Relaxed structures: AgMg(110) on TaN-ended Ta2N(−12−11) (ε-Fe2N structure)

The metal film is strained to fit the substrate, and the learned potential PET-MAD placed it. DFT then relaxed the substrate's upper half and the film's two nearest planes, with the rest of the film rigid.

The strained film alone (28 Ag and 28 Mg atoms), relaxed in r2SCAN+rVV10:
56
Lattice="5.7922 7.0747 0 -8.6411 7.0747 0 0 0 28.5993" pbc="T T F"
Mg 1.221 2.846 15.875
Mg -2.07 3.826 15.852
Mg -5.372 4.859 15.873
Mg 2.477 6.861 15.871
Mg -0.829 7.9 15.86
Mg -4.115 8.885 15.873
Mg -2.85 12.952 15.856
Ag -1.038 1.308 16.232
Ag 3.501 4.328 16.228
Ag 0.177 5.37 16.222
Ag -3.073 6.352 16.223
Ag -6.398 7.397 16.229
Ag 1.446 9.399 16.238
Ag -1.861 10.416 16.247
Mg 0.602 0.817 18.429
Ag -0.425 3.342 18.362
Ag -3.71 4.344 18.363
Mg 1.845 4.859 18.418
Mg -1.443 5.869 18.43
Ag 4.128 6.364 18.366
Mg -4.738 6.872 18.417
Ag 0.825 7.387 18.357
Ag -2.471 8.392 18.361
Mg 3.103 8.891 18.428
Ag -5.763 9.405 18.367
Mg -0.2 9.913 18.433
Mg -3.489 10.917 18.426
Ag -1.224 12.443 18.368
Ag -1.045 1.317 20.734
Mg 1.228 2.833 20.734
Mg -2.069 3.843 20.734
Ag 3.5 4.349 20.734
Mg -5.365 4.854 20.734
Ag 0.203 5.359 20.734
Ag -3.093 6.37 20.734
Mg 2.476 6.875 20.734
Ag -6.389 7.381 20.734
Mg -0.821 7.886 20.734
Mg -4.117 8.897 20.734
Ag 1.451 9.402 20.734
Ag -1.845 10.413 20.734
Mg -2.869 12.939 20.734
Mg 0.604 0.811 23.058
Ag -0.421 3.338 23.058
Ag -3.717 4.349 23.058
Mg 1.851 4.854 23.058
Mg -1.445 5.865 23.058
Ag 4.124 6.37 23.058
Mg -4.741 6.875 23.058
Ag 0.827 7.381 23.058
Ag -2.469 8.391 23.058
Mg 3.1 8.897 23.058
Ag -5.765 9.402 23.058
Mg -0.197 9.907 23.058
Mg -3.493 10.918 23.058
Ag -1.221 12.434 23.058

The substrate's slab alone (24 N and 48 Ta atoms), relaxed in r2SCAN+rVV10:
72
Lattice="5.7922 7.0747 0 -8.6411 7.0747 0 0 0 28.5993" pbc="T T F"
N -0.527 0.43 5.5
N -1.951 7.505 5.5
N -0.261 4.167 6.297
Ta -7.742 6.339 6.347
Ta -0.525 6.339 6.347
N -5.561 6.509 6.298
N 1.656 6.509 6.298
N -1.685 11.241 6.297
Ta -2.348 4.039 6.504
Ta -5.846 8.58 6.499
Ta 1.37 8.58 6.499
Ta -3.772 11.113 6.504
Ta -0.062 2.023 6.606
Ta -3.421 6.739 6.606
Ta 3.796 6.739 6.606
Ta -1.487 9.098 6.606
Ta -5.412 4.431 6.736
Ta 1.805 4.431 6.736
N -5.324 10.266 7.622
N 1.892 10.266 7.622
Ta -2.381 1.95 8.574
Ta -0.414 4.303 8.619
Ta -5.725 6.631 8.619
Ta 1.492 6.631 8.619
Ta -3.805 9.024 8.574
Ta -1.838 11.378 8.619
N -0.253 2.177 8.788
N -3.608 6.893 8.788
N 3.608 6.893 8.788
N -1.678 9.251 8.788
Ta -0.047 0.038 8.975
Ta 1.884 2.397 8.974
Ta -3.403 4.754 8.974
Ta 3.814 4.754 8.974
Ta -1.471 7.113 8.975
Ta 0.46 9.472 8.974
N -7.213 5.905 9.959
N 0.004 5.905 9.959
Ta -0.452 2.338 10.933
Ta -5.747 4.704 10.924
Ta 1.47 4.704 10.924
Ta -3.807 7.055 10.933
Ta 3.41 7.055 10.933
Ta -1.876 9.412 10.933
N 1.69 2.588 11.161
N -3.629 4.906 11.161
N 3.587 4.906 11.161
N 0.265 9.663 11.161
Ta -3.387 2.772 11.309
Ta -1.484 5.171 11.288
Ta -6.787 7.508 11.289
Ta 0.429 7.508 11.289
Ta -4.811 9.847 11.309
Ta -2.909 12.245 11.288
N -3.304 8.611 12.316
N 3.912 8.611 12.316
Ta -1.786 7.37 13.18
Ta 5.431 7.369 13.18
Ta 1.486 2.688 13.252
Ta -3.767 5.086 13.253
Ta 3.45 5.086 13.253
Ta 0.062 9.762 13.252
Ta -1.372 3.214 13.462
Ta -6.682 5.47 13.458
Ta 0.535 5.47 13.458
Ta -4.846 7.783 13.465
Ta 2.37 7.783 13.465
Ta -2.796 10.288 13.462
N -1.635 5.28 13.637
N -6.924 7.634 13.636
N 0.293 7.634 13.636
N -3.059 12.355 13.637

The strained film alone (28 Ag and 28 Mg atoms), relaxed in r2SCAN+rVV10:
56
Lattice="5.7922 7.0747 0 -8.6411 7.0747 0 0 0 28.5993" pbc="T T F"
Mg 0.721 2.43 15.665
Mg -2.575 3.441 15.665
Mg 1.969 6.473 15.665
Mg -1.327 7.483 15.665
Mg -4.624 8.494 15.665
Mg -0.079 11.526 15.665
Mg -3.376 12.537 15.665
Ag 2.993 3.946 16.086
Ag -0.303 4.957 16.086
Ag -3.599 5.968 16.086
Ag -6.896 6.978 16.086
Ag 4.241 7.989 16.086
Ag 0.945 9 16.086
Ag -2.351 10.01 16.086
Ag -0.93 2.934 18.173
Ag -4.227 3.945 18.173
Ag 3.614 5.966 18.173
Ag 0.317 6.977 18.173
Ag -2.979 7.988 18.173
Ag -6.275 8.998 18.173
Ag -1.731 12.03 18.173
Mg 0.096 0.406 18.273
Mg 1.344 4.449 18.273
Mg -1.953 5.46 18.273
Mg -5.249 6.471 18.273
Mg 2.592 8.492 18.273
Mg -0.705 9.502 18.273
Mg -4.001 10.513 18.273
Mg 0.719 2.428 20.551
Mg -2.578 3.439 20.551
Ag 2.991 3.944 20.551
Ag -0.306 4.955 20.551
Ag -3.602 5.965 20.551
Mg 1.966 6.471 20.551
Ag -6.898 6.976 20.551
Mg -1.33 7.482 20.551
Ag 4.239 7.987 20.551
Mg -4.626 8.492 20.551
Ag 0.942 8.998 20.551
Ag -2.354 10.008 20.551
Mg -0.082 11.524 20.551
Mg -3.378 12.535 20.551
Mg 0.094 0.407 22.875
Ag -0.93 2.933 22.875
Ag -4.226 3.944 22.875
Mg 1.343 4.449 22.875
Mg -1.954 5.46 22.875
Ag 3.615 5.965 22.875
Mg -5.25 6.471 22.875
Ag 0.318 6.976 22.875
Ag -2.978 7.987 22.875
Mg 2.59 8.492 22.875
Ag -6.275 8.998 22.875
Mg -0.706 9.503 22.875
Mg -4.002 10.514 22.875
Ag -1.73 12.03 22.875
